Relaxed point defects in SrTa2N4 (Pnma)

Each is one defect in a periodic cell, named by the atoms that it adds and removes. Nearby atoms may have rearranged, and its site needn't be the most stable one. Unless it was free, the lattice is the bulk crystal's, which may come from another functional.

Ta in place of one N atom (N63Sr16Ta33, charge +2), loosely relaxed in r2SCAN+rVV10:
112
Lattice="-9.8513 -6.2679 0 9.8513 -6.2679 0 0 -6.2679 11.2655" pbc="T T T"
N -3.889 -8.608 0.218
N 5.963 -8.623 0.215
Ta -7.658 -5.502 0.173
N -3.704 -5.488 0.192
N 5.973 -5.483 0.214
N -0.732 -8.577 0.791
N -0.67 -5.485 0.842
N -0.736 -2.401 0.798
N -0.813 -11.752 0.92
Ta -5.682 -8.597 1.211
Ta 4.162 -8.596 1.214
Ta 0.744 -7.02 1.158
Ta 4.189 -5.458 1.18
Ta 0.749 -3.959 1.165
Ta 0.473 -10.038 1.386
Ta -9.382 -7.214 1.394
Ta -5.293 -5.47 1.419
Sr -2.601 -10.178 1.738
N 1.994 -8.607 1.703
Sr 7.249 -7.059 1.733
N 2.044 -5.491 1.661
N 1.991 -2.371 1.708
Sr -2.457 -7.08 1.755
Sr -2.457 -3.89 1.756
N -5.186 -10.173 2.435
N 4.668 -7.065 2.437
N 4.75 -10.101 2.511
N -5.101 -7.133 2.506
N -0.25 -7.063 3.191
N -0.247 -3.907 3.192
N -0.258 -13.296 3.258
N -0.257 -10.208 3.256
Sr 2.447 -10.19 3.942
Sr 2.411 -7.064 3.912
Sr -7.405 -7.049 3.941
Sr 2.412 -3.907 3.914
N -2.891 -11.755 3.973
N -2.884 -8.634 4.005
N 6.968 -8.607 4.005
N -2.875 -5.487 3.989
Ta -4.202 -10.146 4.433
Ta 5.653 -7.078 4.427
Ta -0.713 -5.484 4.413
Ta -0.792 -11.75 4.538
Ta 5.686 -10.182 4.498
Ta -0.727 -8.59 4.491
Ta 9.125 -8.647 4.492
Ta -4.164 -7.043 4.505
N 4.239 -5.485 4.714
N 4.263 -11.756 4.805
N -5.592 -8.614 4.811
N 4.261 -8.624 4.81
N 1.069 -14.869 5.423
N 1.069 -8.637 5.421
N 1.064 -5.484 5.394
N 1.082 -11.754 5.456
N 8.726 -10.178 5.85
N -1.113 -13.316 5.901
N -1.114 -10.193 5.9
N -1.124 -7.064 5.851
N -4.212 -13.294 6.429
N -4.214 -10.213 6.432
N 5.635 -10.196 6.48
N -4.212 -7.044 6.484
Ta -5.532 -11.762 6.631
Ta 0.7 -13.312 6.828
Ta 4.245 -11.76 6.814
Ta -9.18 -10.194 6.791
Ta 0.704 -10.203 6.828
Ta -5.674 -8.619 6.825
Ta 4.18 -8.635 6.822
Ta 0.672 -7.054 6.791
N -6.962 -10.165 7.128
N 2.894 -7.071 7.121
N 2.901 -13.323 7.256
N 2.899 -10.184 7.254
Sr -2.46 -14.885 7.383
Sr 7.458 -11.755 7.44
Sr -2.457 -8.626 7.39
Sr -2.416 -11.754 7.451
N 0.245 -5.487 8.047
N 0.249 -14.91 8.12
N 0.247 -11.754 8.109
N 0.255 -8.6 8.119
N -4.662 -11.753 8.824
N 5.161 -11.752 8.822
N -4.723 -8.642 8.813
N 5.133 -8.603 8.811
Sr -7.238 -11.758 8.937
Sr 2.511 -11.762 9.489
Sr 2.486 -8.592 9.546
Sr 2.478 -14.935 9.557
N -2.006 -13.346 9.634
N -1.996 -10.153 9.645
N -1.987 -16.445 9.664
N -1.988 -7.06 9.665
Ta -0.742 -14.844 10.028
Ta -0.723 -8.6 10.037
Ta 5.582 -13.36 10.097
Ta -4.247 -13.314 10.106
Ta -0.677 -11.72 10.111
Ta -4.245 -10.228 10.111
Ta 5.592 -10.192 10.091
Ta 9.137 -11.735 10.217
N 0.719 -13.316 10.44
N 0.727 -10.2 10.444
N 0.839 -16.623 10.568
N 0.82 -6.92 10.564
N 3.794 -13.343 11.044
N 3.798 -10.181 11.045
N -6.06 -13.211 11.068
N -6.054 -10.329 11.085

Ta in place of one N atom (N63Sr16Ta33, charge +4), loosely relaxed in r2SCAN+rVV10:
112
Lattice="-9.8513 -6.2679 0 9.8513 -6.2679 0 0 -6.2679 11.2655" pbc="T T T"
N -3.826 -8.604 0.215
N 6.024 -8.634 0.216
N -3.847 -5.484 0.184
N 6.036 -5.481 0.279
N -0.697 -11.753 0.844
N -0.691 -8.631 0.825
N -0.721 -5.487 0.81
N -0.691 -2.341 0.825
Ta 0.693 -10.183 1.121
Ta -9.158 -7.045 1.123
Ta -5.652 -8.634 1.172
Ta 4.196 -8.583 1.17
Ta 0.735 -7.052 1.166
Ta -5.683 -5.475 1.166
Ta 4.266 -5.476 1.194
Ta 0.736 -3.908 1.166
N 2.033 -11.755 1.602
N 2.035 -8.61 1.578
N 2.004 -5.486 1.621
N 2.036 -2.363 1.578
Sr -2.495 -7.042 1.699
Sr -2.494 -3.931 1.699
Sr -2.504 -10.165 1.76
Sr 7.346 -7.075 1.758
N -5.177 -10.167 2.471
N 4.667 -10.198 2.466
N 4.673 -7.069 2.472
N -5.187 -7.041 2.465
N -0.262 -13.294 3.209
N -0.262 -10.211 3.211
N -0.232 -7.062 3.153
N -0.232 -3.907 3.152
Sr 2.366 -10.053 3.71
Sr -7.487 -7.188 3.709
N -2.882 -11.753 3.934
Sr 2.418 -7.033 3.876
N -2.986 -5.485 3.929
Sr 2.42 -3.94 3.876
N -2.93 -8.594 3.982
N 6.922 -8.641 3.978
Ta 5.645 -10.133 4.348
Ta -4.21 -7.084 4.349
Ta -0.924 -11.753 4.357
Ta 9.161 -8.665 4.406
Ta -0.691 -8.572 4.404
Ta -4.252 -10.15 4.467
Ta 5.599 -7.068 4.465
Ta -0.728 -5.483 4.464
N -5.618 -8.619 4.826
N 4.232 -8.619 4.824
N 4.243 -5.485 4.799
N 3.92 -11.763 4.932
N -8.788 -8.618 5.409
N 1.063 -8.62 5.409
N 1.105 -5.483 5.372
N -1.15 -13.295 5.843
N -1.149 -10.214 5.844
N -1.096 -7.02 5.806
N -1.095 -3.95 5.805
Ta 2.455 -11.759 6.225
N 5.745 -10.208 6.394
N -4.108 -7.03 6.396
N -4.237 -13.319 6.463
N -4.236 -10.19 6.463
Ta -5.628 -11.754 6.796
Ta -9.086 -10.242 6.789
Ta -5.651 -8.664 6.842
Ta 4.195 -8.574 6.839
Ta 0.761 -7.008 6.788
Ta 0.454 -13.507 6.887
Ta 0.456 -10.005 6.888
Ta 4.821 -11.751 7.066
N 2.948 -13.341 7.315
N -6.962 -10.183 7.26
N 2.948 -10.168 7.314
N 2.888 -7.054 7.257
Sr -2.458 -14.92 7.368
Sr -2.451 -11.753 7.428
Sr 7.682 -11.751 7.438
Sr -2.457 -8.584 7.367
N 0.433 -11.755 7.89
N 0.154 -15.029 8.111
N 0.158 -8.48 8.11
N 0.271 -5.486 8.078
N -4.706 -11.755 8.798
N -4.686 -8.595 8.805
N 5.162 -8.644 8.805
N 5.255 -11.754 8.928
Sr 2.482 -14.884 9.548
Sr -7.356 -11.754 9.509
Sr 2.483 -8.622 9.549
N -2.026 -13.319 9.617
Sr 2.537 -11.753 9.57
N -2.026 -10.186 9.615
N -2.037 -16.46 9.665
N -2.039 -7.043 9.665
Ta -0.768 -14.879 10.09
Ta 5.701 -13.395 10.148
Ta -4.241 -13.303 10.076
Ta -0.693 -11.758 10.147
Ta 9.15 -11.756 10.134
Ta -4.238 -10.223 10.08
Ta -0.768 -8.636 10.094
Ta 5.698 -10.129 10.156
N 0.688 -16.47 10.429
N 0.682 -13.307 10.414
N 0.681 -10.198 10.415
N 0.687 -7.038 10.429
N -6.017 -13.324 11.045
N -6.018 -10.187 11.044
N 3.855 -13.322 11.071
N 3.854 -10.188 11.072

Ta in place of one N atom (N63Sr16Ta33, charge +6), loosely relaxed in r2SCAN+rVV10:
112
Lattice="-9.8513 -6.2679 0 9.8513 -6.2679 0 0 -6.2679 11.2655" pbc="T T T"
Ta -7.723 -5.548 0.044
N -3.915 -8.597 0.219
N 5.931 -8.642 0.218
N 5.956 -5.488 0.203
N -3.637 -5.483 0.289
N -0.744 -8.619 0.777
N -0.735 -2.357 0.782
N -0.731 -11.764 0.88
N -0.649 -5.483 0.87
Ta -5.674 -8.602 1.246
Ta 4.172 -8.635 1.244
Ta 0.769 -6.989 1.187
Ta 4.179 -5.479 1.187
Ta 0.778 -3.965 1.192
Ta -5.213 -5.476 1.327
Ta 0.422 -9.958 1.431
Ta -9.448 -7.274 1.472
Sr -2.615 -10.207 1.713
N 1.974 -8.652 1.702
Sr 7.224 -7.04 1.701
N 2.044 -5.486 1.666
N 1.977 -2.32 1.716
Sr -2.436 -7.113 1.794
Sr -2.43 -3.858 1.797
N -5.185 -10.168 2.425
N 4.665 -7.073 2.424
N 4.747 -10.128 2.484
N -5.109 -7.108 2.482
N -0.221 -7.07 3.181
N -0.221 -3.895 3.184
N -0.243 -13.284 3.286
N -0.238 -10.221 3.262
Sr 2.415 -7.075 3.942
N -2.889 -11.757 3.951
Sr 2.435 -10.198 3.971
N -2.873 -8.628 4.004
N 6.978 -8.613 4.004
Sr -7.41 -7.047 3.977
N -2.871 -5.487 3.992
Sr 2.414 -3.897 3.95
Ta -4.184 -10.127 4.411
Ta 5.672 -7.099 4.404
Ta -0.71 -5.486 4.414
Ta 5.684 -10.197 4.515
Ta 9.108 -8.66 4.514
Ta -0.734 -8.58 4.506
Ta -4.166 -7.032 4.515
Ta -0.845 -11.744 4.571
N 4.244 -5.487 4.67
N 4.269 -11.755 4.809
N -5.586 -8.606 4.796
N 4.262 -8.635 4.794
N 1.059 -8.642 5.45
N 1.047 -5.484 5.422
N 1.054 -14.863 5.456
N 1.072 -11.753 5.49
N 8.73 -10.181 5.837
N -1.116 -7.06 5.834
N -1.122 -13.31 5.899
N -1.118 -10.193 5.894
N -4.217 -13.294 6.407
N -4.219 -10.216 6.411
N 5.627 -10.191 6.486
N -4.221 -7.046 6.488
Ta -5.517 -11.763 6.553
Ta 0.698 -13.295 6.829
Ta 4.226 -11.763 6.819
Ta -9.174 -10.184 6.79
Ta 0.709 -10.213 6.829
Ta -5.685 -8.619 6.799
Ta 4.164 -8.633 6.791
Ta 0.685 -7.048 6.788
N -6.973 -10.156 7.065
N 2.886 -7.073 7.071
N 2.896 -13.326 7.252
N 2.892 -10.18 7.251
Sr -2.475 -14.89 7.356
Sr 7.444 -11.754 7.424
Sr -2.469 -8.62 7.357
Sr -2.415 -11.753 7.453
N 0.224 -14.92 8.148
N 0.228 -11.751 8.135
N 0.237 -8.588 8.144
N 0.254 -5.485 8.099
N 5.144 -11.754 8.828
Sr -7.141 -11.733 8.841
N -4.73 -8.68 8.833
N 5.126 -8.567 8.829
N -4.609 -11.751 8.887
Sr 2.491 -11.76 9.481
Sr 2.506 -8.583 9.544
Sr 2.487 -14.944 9.567
N -2.052 -13.35 9.627
N -2.039 -10.15 9.639
N -1.967 -16.449 9.683
N -1.965 -7.054 9.677
Ta -0.743 -14.824 9.971
Ta -0.714 -8.608 9.972
Ta -4.146 -13.352 10.05
Ta 5.521 -13.33 10.101
Ta -0.668 -11.714 10.141
Ta 9.11 -11.734 10.148
Ta -4.128 -10.172 10.059
Ta 5.539 -10.197 10.107
N 0.673 -13.319 10.464
N 0.685 -10.192 10.465
N 0.932 -16.646 10.606
N 0.901 -6.936 10.58
N 3.773 -13.334 11.042
N 3.78 -10.182 11.045
N -6.1 -13.128 11.123
N -6.112 -10.413 11.15

Ta in place of one N atom (N63Sr16Ta33, charge +8), loosely relaxed in r2SCAN+rVV10:
112
Lattice="-9.8513 -6.2679 0 9.8513 -6.2679 0 0 -6.2679 11.2655" pbc="T T T"
N -3.837 -8.606 0.203
N 6.014 -8.631 0.206
N -3.852 -5.485 0.167
N 6.018 -5.482 0.272
N -0.682 -8.633 0.845
N -0.682 -2.339 0.844
N -0.698 -11.753 0.873
N -0.763 -5.486 0.892
Ta 0.705 -10.184 1.122
Ta -9.145 -7.046 1.122
Ta -5.643 -8.629 1.155
Ta 4.206 -8.593 1.153
Ta 0.748 -7.068 1.173
Ta -5.676 -5.477 1.151
Ta 4.253 -5.477 1.197
Ta 0.748 -3.896 1.172
N 2.036 -11.755 1.617
N 2.031 -8.609 1.58
N 1.989 -5.486 1.631
N 2.032 -2.363 1.58
Sr -2.509 -10.166 1.726
Sr -2.517 -7.055 1.687
Sr 7.342 -7.072 1.724
Sr -2.518 -3.918 1.687
N -5.182 -10.165 2.481
N 4.686 -10.204 2.47
N 4.668 -7.071 2.483
N -5.167 -7.035 2.468
N -0.224 -7.069 3.17
N -0.226 -3.897 3.169
N -0.253 -13.267 3.276
N -0.254 -10.237 3.276
Sr 2.412 -10.067 3.676
Sr -7.442 -7.174 3.674
N -2.915 -11.752 3.87
N 6.955 -8.639 3.949
Sr 2.413 -7.045 3.865
N -2.914 -5.486 3.944
Sr 2.414 -3.924 3.866
N -2.896 -8.598 3.953
Ta 5.641 -10.131 4.334
Ta -4.212 -7.093 4.332
Ta -1.052 -11.75 4.362
Ta -4.287 -10.15 4.425
Ta 9.052 -8.66 4.358
Ta -0.793 -8.571 4.362
Ta 5.562 -7.073 4.422
Ta -0.814 -5.48 4.411
N -5.582 -8.602 4.817
N 4.27 -8.635 4.814
N 4.251 -5.483 4.791
N 3.908 -11.763 4.981
N 1.143 -5.482 5.41
N 1.097 -14.779 5.461
N 1.098 -8.712 5.453
N -1.037 -7.039 5.794
N -1.035 -3.927 5.793
N -1.222 -13.307 5.867
N -1.199 -10.206 5.87
Ta 2.434 -11.768 6.35
N 5.782 -10.198 6.369
N -4.052 -7.043 6.367
N -4.256 -13.314 6.457
N -4.25 -10.194 6.457
Ta -5.632 -11.765 6.797
Ta -9.063 -10.293 6.772
Ta 0.783 -6.945 6.768
Ta 0.377 -13.658 6.865
Ta 0.409 -9.852 6.864
Ta -5.588 -8.713 6.856
Ta 4.255 -8.542 6.852
Ta 4.918 -11.764 7.043
N -6.95 -10.149 7.24
N 2.899 -7.085 7.237
N 3.074 -13.253 7.337
N 3.035 -10.245 7.317
Sr -2.483 -14.939 7.409
N 0.654 -11.762 7.413
Sr -2.471 -8.571 7.406
Sr -2.469 -11.752 7.47
Sr 7.73 -11.748 7.468
N 0.104 -15.053 8.143
N 0.115 -8.462 8.139
N 0.301 -5.485 8.064
N -4.726 -11.754 8.787
N -4.692 -8.593 8.794
N 5.151 -8.648 8.791
N 5.272 -11.754 8.916
Sr -7.351 -11.752 9.533
Sr 2.471 -14.876 9.565
N -2.052 -13.326 9.631
Sr 2.535 -11.752 9.602
N -2.051 -10.178 9.63
Sr 2.472 -8.627 9.566
N -2.041 -16.465 9.691
N -2.04 -7.039 9.689
Ta -0.808 -14.88 10.117
Ta -4.245 -13.302 10.07
Ta -4.241 -10.22 10.073
Ta -0.805 -8.632 10.119
Ta 5.69 -13.381 10.152
Ta 9.14 -11.755 10.187
Ta 5.685 -10.14 10.159
Ta -0.77 -11.756 10.281
N 0.684 -16.475 10.439
N 0.644 -13.258 10.403
N 0.644 -10.247 10.403
N 0.683 -7.031 10.439
N -6.023 -13.327 11.054
N 3.849 -13.32 11.079
N -6.023 -10.181 11.054
N 3.846 -10.189 11.08

Ta in place of one N atom (N63Sr16Ta33, charge -2), loosely relaxed in r2SCAN+rVV10:
112
Lattice="-9.8513 -6.2679 0 9.8513 -6.2679 0 0 -6.2679 11.2655" pbc="T T T"
N -3.875 -8.585 0.203
N 5.978 -8.641 0.202
N 6.008 -5.468 0.202
N -3.918 -5.453 0.358
N -0.721 -11.751 0.845
N -0.741 -8.6 0.801
Ta -6.821 -5.493 0.756
N -0.697 -5.478 0.822
N -0.734 -2.37 0.797
Ta 0.722 -7.029 1.145
Ta 0.729 -3.933 1.143
Ta 0.554 -10.113 1.168
Ta -5.696 -8.573 1.205
Ta 4.147 -8.607 1.216
Ta -9.296 -7.12 1.174
Ta 4.186 -5.446 1.186
N 2.057 -8.67 1.654
Sr -2.423 -7.087 1.656
Sr 7.268 -7.047 1.735
N 2.055 -5.488 1.662
Sr -2.416 -3.864 1.686
N 2.058 -2.301 1.653
Sr -2.583 -10.178 1.754
Ta -5.001 -5.487 2.235
N -5.172 -10.226 2.473
N 4.68 -7.005 2.466
N 4.878 -9.772 2.683
N -4.944 -7.47 2.689
N -0.268 -13.316 3.169
N -0.269 -10.185 3.17
N -0.242 -7.06 3.167
N -0.237 -3.903 3.17
Sr 2.44 -10.15 3.913
Sr -7.406 -7.093 3.923
Sr 2.431 -7.05 3.866
N -2.852 -5.478 3.935
Sr 2.434 -3.917 3.865
N -2.891 -11.756 4
N 7.019 -8.547 4.045
N -2.83 -8.694 4.056
Ta -0.719 -8.622 4.438
Ta 9.132 -8.605 4.437
Ta -0.699 -5.48 4.395
Ta -0.72 -11.747 4.456
Ta -4.24 -10.196 4.489
Ta 5.784 -10.102 4.482
Ta -4.051 -7.114 4.485
Ta 5.614 -7.013 4.465
N 4.297 -11.757 4.644
N 4.216 -5.484 4.807
N -5.594 -8.665 4.868
N 4.25 -8.573 4.862
N 1.092 -11.749 5.395
N -8.775 -8.625 5.409
N 1.076 -8.606 5.406
N 1.072 -5.481 5.387
N 8.712 -10.187 5.833
N -1.141 -7.051 5.833
N -1.096 -13.306 5.855
N -1.096 -10.203 5.854
N -4.226 -13.284 6.48
N -4.229 -10.225 6.492
N 5.597 -10.189 6.498
N -4.247 -7.044 6.501
Ta 4.269 -11.776 6.702
Ta 0.698 -13.328 6.813
Ta -5.589 -11.781 6.804
Ta -9.192 -10.193 6.771
Ta 0.702 -10.209 6.81
Ta 4.167 -8.643 6.835
Ta 0.659 -7.073 6.773
Ta -5.687 -8.642 6.854
N 2.876 -13.31 7.206
N -6.989 -10.182 7.239
N 2.87 -10.191 7.211
N 2.865 -7.049 7.234
Sr -2.459 -14.87 7.378
Sr -2.423 -11.752 7.419
Sr 7.426 -11.752 7.411
Sr -2.462 -8.64 7.384
N 0.171 -5.485 8.031
N 0.201 -14.883 8.069
N 0.242 -11.755 8.073
N 0.203 -8.621 8.067
N -4.714 -11.753 8.839
N 5.112 -11.749 8.797
N -4.74 -8.625 8.807
N 5.123 -8.605 8.806
Sr -7.466 -11.753 9.238
Sr 2.45 -14.872 9.521
Sr 2.516 -11.757 9.48
Sr 2.453 -8.641 9.511
N -2.078 -16.432 9.61
N -2.043 -13.3 9.64
N -2.023 -10.205 9.634
N -2.078 -7.075 9.616
Ta -0.762 -14.889 10.059
Ta -4.323 -13.365 10.105
Ta 5.571 -13.393 10.067
Ta 9.109 -11.755 10.107
Ta -0.726 -11.748 10.095
Ta 5.59 -10.238 10.082
Ta -0.759 -8.614 10.052
Ta -4.321 -10.278 10.197
N 0.617 -16.473 10.398
N 0.704 -13.319 10.427
N 0.71 -10.191 10.425
N 0.619 -7.03 10.397
N -6.153 -13.361 10.937
N 3.807 -13.317 11.04
N -6.167 -10.152 10.955
N 3.803 -10.193 11.038

Ta in place of one N atom (N63Sr16Ta33, charge +3, atomic moments summing to 0.7 μB), loosely relaxed in r2SCAN+rVV10:
112
Lattice="-9.8513 -6.2679 0 9.8513 -6.2679 0 0 -6.2679 11.2655" pbc="T T T"
Ta -7.624 -5.518 0.143
N -3.896 -8.602 0.218
N 5.956 -8.628 0.216
N -3.692 -5.487 0.196
N 5.968 -5.483 0.213
N -0.74 -8.594 0.78
N -0.661 -5.485 0.848
N -0.744 -2.393 0.788
N -0.814 -11.751 0.914
Ta -5.668 -8.607 1.216
Ta 4.176 -8.598 1.219
Ta 0.757 -7.012 1.164
Ta 4.195 -5.463 1.176
Ta 0.758 -3.962 1.171
Ta 0.455 -10.01 1.39
Ta -9.404 -7.239 1.403
Ta -5.259 -5.47 1.429
Sr -2.61 -10.184 1.738
N 1.985 -8.635 1.693
Sr 7.238 -7.054 1.732
N 2.039 -5.489 1.658
N 1.983 -2.339 1.699
Sr -2.449 -7.084 1.759
Sr -2.451 -3.886 1.761
N -5.185 -10.175 2.434
N 4.668 -7.063 2.436
N 4.755 -10.097 2.515
N -5.098 -7.135 2.509
N -0.24 -7.066 3.182
N -0.239 -3.904 3.185
N -0.26 -13.293 3.259
N -0.254 -10.211 3.253
Sr 2.444 -10.193 3.949
Sr 2.414 -7.067 3.923
Sr -7.407 -7.047 3.95
Sr 2.415 -3.902 3.924
N -2.892 -11.754 3.971
N -2.88 -8.632 4.003
N 6.972 -8.608 4.004
N -2.873 -5.486 3.987
Ta -4.196 -10.145 4.436
Ta 5.657 -7.08 4.429
Ta -0.712 -5.484 4.41
Ta -0.8 -11.75 4.546
Ta 5.69 -10.183 4.503
Ta -0.728 -8.589 4.49
Ta 9.123 -8.647 4.492
Ta -4.16 -7.042 4.507
N 4.245 -5.484 4.709
N 4.266 -11.756 4.807
N -5.589 -8.613 4.811
N 4.262 -8.625 4.81
N 1.064 -14.866 5.429
N 1.065 -8.639 5.426
N 1.061 -5.484 5.393
N 1.076 -11.754 5.461
N 8.726 -10.18 5.842
N -1.123 -7.061 5.843
N -1.115 -13.315 5.899
N -1.115 -10.192 5.898
N -4.214 -13.295 6.429
N -4.216 -10.211 6.432
N 5.632 -10.195 6.484
N -4.216 -7.044 6.486
Ta -5.531 -11.762 6.623
Ta 0.699 -13.311 6.83
Ta 4.241 -11.76 6.811
Ta -9.182 -10.196 6.786
Ta 0.703 -10.202 6.829
Ta -5.678 -8.618 6.821
Ta 4.174 -8.634 6.817
Ta 0.671 -7.052 6.787
N -6.965 -10.167 7.116
N 2.89 -7.067 7.111
N 2.897 -13.323 7.254
N 2.895 -10.183 7.253
Sr -2.464 -14.886 7.371
Sr 7.46 -11.754 7.442
Sr -2.462 -8.625 7.381
Sr -2.416 -11.753 7.451
N 0.241 -5.486 8.046
N 0.242 -14.913 8.127
N 0.242 -11.754 8.116
N 0.251 -8.596 8.125
N -4.665 -11.753 8.829
N 5.161 -11.752 8.825
N -4.727 -8.647 8.818
N 5.131 -8.595 8.815
Sr -7.244 -11.752 8.919
Sr 2.509 -11.761 9.484
Sr 2.478 -14.941 9.564
N -2.021 -13.343 9.632
N -2.006 -10.158 9.642
Sr 2.488 -8.586 9.55
N -1.982 -16.443 9.671
N -1.984 -7.06 9.671
Ta -0.751 -14.835 10.005
Ta -0.731 -8.609 10.018
Ta 5.573 -13.356 10.091
Ta -4.226 -13.314 10.095
Ta -0.675 -11.717 10.115
Ta -4.232 -10.225 10.107
Ta 5.585 -10.191 10.087
Ta 9.136 -11.738 10.224
N 0.705 -13.318 10.448
N 0.715 -10.198 10.451
N 0.873 -16.644 10.59
N 0.839 -6.915 10.578
N 3.792 -13.342 11.045
N 3.797 -10.178 11.046
N -6.06 -13.198 11.083
N -6.052 -10.341 11.101

Ta in place of one N atom (N63Sr16Ta33, charge +5, atomic moments summing to 0.7 μB), loosely relaxed in r2SCAN+rVV10:
112
Lattice="-9.8513 -6.2679 0 9.8513 -6.2679 0 0 -6.2679 11.2655" pbc="T T T"
Ta -7.654 -5.614 0.102
N -3.906 -8.596 0.217
N 5.944 -8.637 0.217
N -3.666 -5.492 0.243
N 5.96 -5.486 0.208
N -0.748 -8.623 0.772
N -0.746 -2.381 0.786
N -0.78 -11.759 0.895
N -0.653 -5.481 0.861
Ta -5.667 -8.608 1.234
Ta 4.181 -8.626 1.222
Ta 0.771 -6.987 1.179
Ta 4.192 -5.479 1.185
Ta 0.77 -3.959 1.187
Ta 0.428 -9.964 1.401
Ta -9.453 -7.26 1.446
Ta -5.221 -5.459 1.383
Sr -2.615 -10.2 1.724
N 1.971 -8.653 1.691
Sr 7.223 -7.049 1.715
N 2.042 -5.484 1.66
N 1.973 -2.309 1.705
Sr -2.444 -7.1 1.779
Sr -2.442 -3.876 1.782
N -5.188 -10.169 2.429
N 4.663 -7.066 2.43
N 4.757 -10.109 2.504
N -5.105 -7.115 2.492
N -0.238 -10.214 3.249
N -0.227 -7.069 3.177
N -0.226 -3.897 3.183
N -0.26 -13.29 3.273
Sr 2.416 -7.072 3.937
Sr 2.417 -3.896 3.944
N -2.889 -11.754 3.958
Sr 2.437 -10.195 3.959
N -2.876 -8.628 4.003
N 6.974 -8.61 4.008
Sr -7.409 -7.045 3.96
N -2.873 -5.486 3.987
Ta -4.189 -10.133 4.426
Ta 5.664 -7.088 4.414
Ta -0.709 -5.486 4.414
Ta 5.689 -10.192 4.515
Ta 9.113 -8.655 4.505
Ta -0.731 -8.582 4.499
Ta -4.164 -7.035 4.513
Ta -0.828 -11.744 4.557
N 4.243 -5.483 4.69
N 4.266 -11.754 4.808
N -5.586 -8.607 4.803
N 4.261 -8.63 4.8
N 1.056 -14.862 5.447
N 1.063 -8.639 5.44
N 1.054 -5.482 5.409
N 1.073 -11.754 5.477
N 8.728 -10.183 5.839
N -1.117 -7.059 5.839
N -1.12 -13.309 5.898
N -1.118 -10.19 5.89
N -4.219 -13.292 6.416
N -4.219 -10.215 6.423
N 5.627 -10.193 6.488
N -4.218 -7.043 6.489
Ta -5.527 -11.763 6.585
Ta 0.697 -13.294 6.826
Ta 4.23 -11.762 6.814
Ta -9.175 -10.19 6.788
Ta 0.706 -10.205 6.828
Ta -5.684 -8.616 6.811
Ta 4.164 -8.633 6.798
Ta 0.681 -7.047 6.794
N -6.97 -10.157 7.086
N 2.887 -7.068 7.096
N 2.894 -13.323 7.256
N 2.891 -10.182 7.251
Sr -2.475 -14.889 7.35
Sr 7.45 -11.752 7.436
Sr -2.414 -11.749 7.447
Sr -2.467 -8.621 7.372
N 0.227 -14.919 8.145
N 0.232 -11.75 8.128
N 0.242 -8.593 8.134
N 0.252 -5.48 8.08
N 5.151 -11.754 8.829
N -4.73 -8.666 8.828
N 5.132 -8.58 8.821
N -4.63 -11.754 8.859
Sr -7.189 -11.719 8.882
Sr 2.497 -11.764 9.483
Sr 2.498 -8.59 9.533
Sr 2.477 -14.949 9.575
N -2.048 -13.344 9.618
N -2.024 -10.153 9.648
N -1.958 -16.447 9.679
N -1.974 -7.051 9.678
Ta -0.762 -14.803 9.966
Ta -0.717 -8.591 9.996
Ta -4.17 -13.338 10.053
Ta 5.541 -13.34 10.091
Ta -0.667 -11.686 10.128
Ta -4.183 -10.199 10.081
Ta 5.555 -10.194 10.101
Ta 9.13 -11.737 10.186
N 0.678 -13.322 10.461
N 0.701 -10.195 10.461
N 0.965 -16.7 10.645
N 0.856 -6.958 10.571
N 3.78 -13.339 11.044
N 3.787 -10.178 11.044
N -6.079 -13.173 11.084
N -6.063 -10.376 11.125
